Relaxed structures: Hg0.0625Cd0.75Mg0.1875Se/Hg0.4375Cd0.5625S on Hg0.5625Cd0.4375S(001)

Each layer is strained to the substrate's lattice, and an alloy is one quasirandom cell.

Bulk Hg0.0625Cd0.75Mg0.1875Se, strained in its (001) plane (12 Cd, 1 Hg, 3 Mg and 16 Se atoms), relaxed in r2SCAN+rVV10:
32
Lattice="8.3283 0 0 0 8.3283 0 0 0 12.7241" pbc="T T T"
Mg 4.166 0.001 0.798
Cd 8.304 0.003 0.831
Cd 4.18 4.157 0.795
Cd 8.317 4.161 0.812
Se 2.132 8.326 2.34
Se 6.176 0.068 2.386
Se 6.243 4.122 2.44
Se 2.091 4.158 2.396
Cd 2.117 2.059 3.987
Mg 6.244 2.079 3.975
Cd 2.101 6.261 3.973
Cd 6.219 6.277 3.956
Se 8.292 2.092 5.5
Se 8.322 6.235 5.541
Se 4.233 2.027 5.562
Se 4.163 6.3 5.609
Mg 4.164 0.015 7.135
Cd 0 4.15 7.149
Cd 4.169 4.149 7.127
Hg 8.321 0.01 7.164
Se 2.15 0.002 8.71
Se 2.091 4.16 8.747
Se 6.17 8.327 8.717
Se 6.243 4.16 8.753
Cd 2.093 2.069 10.343
Cd 6.23 2.068 10.342
Cd 2.096 6.256 10.343
Cd 6.231 6.255 10.341
Se 8.325 2.076 11.927
Se 8.324 6.252 11.934
Se 4.163 2.028 11.974
Se 4.168 6.294 11.981

Bulk Hg0.4375Cd0.5625S, strained in its (001) plane (9 Cd, 7 Hg and 16 S atoms), relaxed in r2SCAN+rVV10:
32
Lattice="8.3283 0 0 0 8.3283 0 0 0 11.7441" pbc="T T T"
Cd 4.166 4.169 0.735
Hg 8.322 4.17 0.745
Cd 4.166 8.325 0.736
Hg 8.322 8.324 0.747
S 2.097 4.181 2.204
S 6.227 4.164 2.219
S 2.096 8.315 2.208
S 6.227 8.327 2.221
Hg 2.092 2.085 3.675
Cd 6.244 2.082 3.668
Cd 2.085 6.247 3.678
Cd 6.239 6.245 3.673
S 8.316 2.096 5.134
S 4.163 6.246 5.138
S 8.326 6.226 5.119
S 4.186 2.083 5.154
Cd 4.171 4.169 6.601
Cd 8.325 4.166 6.604
Cd 4.168 8.324 6.595
Hg 8.321 8.321 6.594
S 2.085 4.164 8.045
S 2.093 0 8.056
S 6.247 4.181 8.061
S 6.23 8.314 8.073
Hg 2.089 2.085 9.538
Hg 6.237 2.087 9.536
Hg 2.093 6.243 9.539
Cd 6.241 6.243 9.54
S 4.163 2.083 11.037
S 8.327 2.082 11.012
S 4.182 6.247 11.023
S 8.319 6.247 10.997

A superlattice of the two layers (32 Cd, 11 Hg, 5 Mg, 24 S and 24 Se atoms), relaxed in r2SCAN:
96
Lattice="8.3283 0 0 0 8.3283 0 0 0 36.6795" pbc="T T T"
Mg 4.173 0 0.79
Cd 8.306 0.003 0.832
Cd 4.182 4.161 0.801
Cd 8.314 4.164 0.823
Se 2.142 0.001 2.326
Se 6.173 0.065 2.379
Se 6.239 4.116 2.449
Se 2.093 4.161 2.395
Cd 2.113 2.058 3.977
Mg 6.232 2.068 3.967
Cd 2.102 6.267 3.963
Cd 6.217 6.276 3.951
Se 8.283 2.092 5.486
Se 8.323 6.24 5.532
Se 4.229 2.024 5.554
Se 4.161 6.305 5.604
Mg 4.162 0.016 7.124
Cd 4.168 4.151 7.116
Cd 8.327 4.151 7.135
Hg 8.32 0.014 7.155
Se 2.153 0.005 8.697
Se 6.164 0.001 8.703
Se 2.089 4.163 8.736
Se 6.242 4.163 8.742
Cd 2.097 2.07 10.331
Cd 6.228 2.069 10.329
Cd 2.1 6.261 10.332
Cd 6.23 6.259 10.329
Se 8.325 2.075 11.911
Se 8.325 6.257 11.92
Se 4.164 2.023 11.968
Se 4.17 6.299 11.977
Mg 4.174 0.002 13.519
Cd 8.31 0.006 13.544
Cd 4.182 4.156 13.509
Cd 8.317 4.162 13.516
Se 2.139 0.003 15.053
Se 6.181 0.069 15.1
Se 6.248 4.111 15.149
Se 2.086 4.157 15.101
Cd 2.109 2.064 16.702
Mg 6.245 2.075 16.687
Cd 2.096 6.26 16.676
Cd 6.226 6.27 16.657
Se 8.286 2.073 18.216
Se 4.233 2.08 18.252
Se 4.165 6.248 18.295
Se 8.321 6.257 18.25
Cd 4.169 0.015 19.885
Hg 8.319 0.009 19.892
Cd 4.17 4.15 19.873
Hg 8.318 4.156 19.874
S 2.093 4.172 21.338
S 6.23 0.002 21.378
S 6.231 4.159 21.364
S 2.093 8.324 21.353
Hg 2.092 2.087 22.833
Cd 6.249 2.083 22.825
Cd 2.084 6.245 22.819
Cd 6.242 6.242 22.823
S 4.187 2.084 24.311
S 8.318 2.096 24.295
S 0.001 6.222 24.27
S 4.161 6.244 24.285
Cd 4.17 4.171 25.757
Cd 8.326 4.166 25.766
Cd 4.166 8.322 25.75
Hg 8.32 8.317 25.75
S 2.086 4.163 27.206
S 6.246 4.181 27.22
S 2.092 8.326 27.216
S 6.23 8.312 27.232
Hg 2.086 2.084 28.7
Hg 6.238 2.086 28.697
Hg 2.094 6.241 28.703
Cd 6.245 6.242 28.703
S 4.161 2.084 30.2
S 8.327 2.087 30.181
S 4.183 6.242 30.186
S 8.321 6.241 30.165
Cd 4.161 4.168 31.649
Cd 4.163 8.322 31.639
Hg 8.324 4.169 31.674
Hg 8.325 8.322 31.656
S 2.102 4.182 33.138
S 6.219 4.168 33.141
S 2.097 8.308 33.119
S 6.225 8.323 33.123
Hg 2.1 2.073 34.597
Cd 6.24 2.074 34.575
Cd 2.09 6.253 34.616
Cd 6.234 6.253 34.593
S 8.311 2.082 36.042
S 8.317 6.248 36.048
S 4.193 2.024 36.09
S 4.172 6.302 36.091
